Relaxed surfaces of BaSb3 (C2/m)

Miller indices refer to the conventional cell with roughly a = 11.0 Å, b = 8.7 Å, c = 6.6 Å, beta = 112.7°. A slab's termination, or an adsorbate's site, needn't be the most stable one. Unless it was free, the lattice is the bulk crystal's, which may come from another functional.

A (001) slab with N added as an adsorbate (4 Ba, 1 N and 12 Sb atoms), relaxed in RPBE with the first 9 atoms held:
17
Lattice="7.0782 0 0 -1.6809 6.8757 0 0 0 25.8937" pbc="T T F"
Ba 1.129 4.67 6.983
Sb 4.404 2.099 7.18
Sb 1.647 1.252 7.346
Sb 4.572 4.979 7.346
Sb 5.114 1.542 9.935
Sb 0.793 2.449 9.865
Sb 3.207 5.524 9.865
Ba -0.446 5.907 10.657
Ba 3.211 3.036 12.737
Sb 1.882 6.438 13.378
Sb 6.338 0.397 13.62
Sb -0.479 3.308 13.674
Sb 2.862 0.709 15.917
Sb 5.234 3.786 16.193
Sb 4.632 6.71 16.512
Ba 1.699 4.231 16.64
N 2.609 6.574 16.988

A (001) slab with N added as an adsorbate (4 Ba, 1 N and 12 Sb atoms), relaxed in RPBE with the first 9 atoms held:
17
Lattice="7.0782 0 0 -1.6809 6.8757 0 0 0 25.8937" pbc="T T F"
Ba 1.129 4.67 6.983
Sb 4.404 2.099 7.18
Sb 1.647 1.252 7.346
Sb 4.572 4.979 7.346
Sb 5.114 1.542 9.935
Sb 0.793 2.449 9.865
Sb 3.207 5.524 9.865
Ba -0.446 5.907 10.657
Ba 3.211 3.036 12.737
Sb 1.869 6.493 13.449
Sb 6.413 0.331 13.513
Sb -0.408 3.265 13.495
N 3.38 2.954 15.524
Sb 5.26 3.719 16.042
Sb 3.336 0.926 16.051
Ba 1.525 4.402 16.392
Sb 4.724 6.707 16.37

A (001) slab (4 Ba and 12 Sb atoms), relaxed in RPBE with the first 9 atoms held:
16
Lattice="7.0782 0 0 -1.6809 6.8757 0 0 0 25.8937" pbc="T T F"
Ba 1.129 4.67 6.983
Sb 4.404 2.099 7.18
Sb 1.647 1.252 7.346
Sb 4.572 4.979 7.346
Sb 5.114 1.542 9.935
Sb 0.793 2.449 9.865
Sb 3.207 5.524 9.865
Ba -0.446 5.907 10.657
Ba 3.211 3.036 12.737
Sb 6.411 0.537 13.439
Sb -0.438 3.437 13.518
Sb 1.973 6.49 13.526
Sb 2.796 0.817 16.042
Sb 5.269 3.975 16.04
Sb -1.649 6.859 16.201
Ba 1.631 4.276 16.414
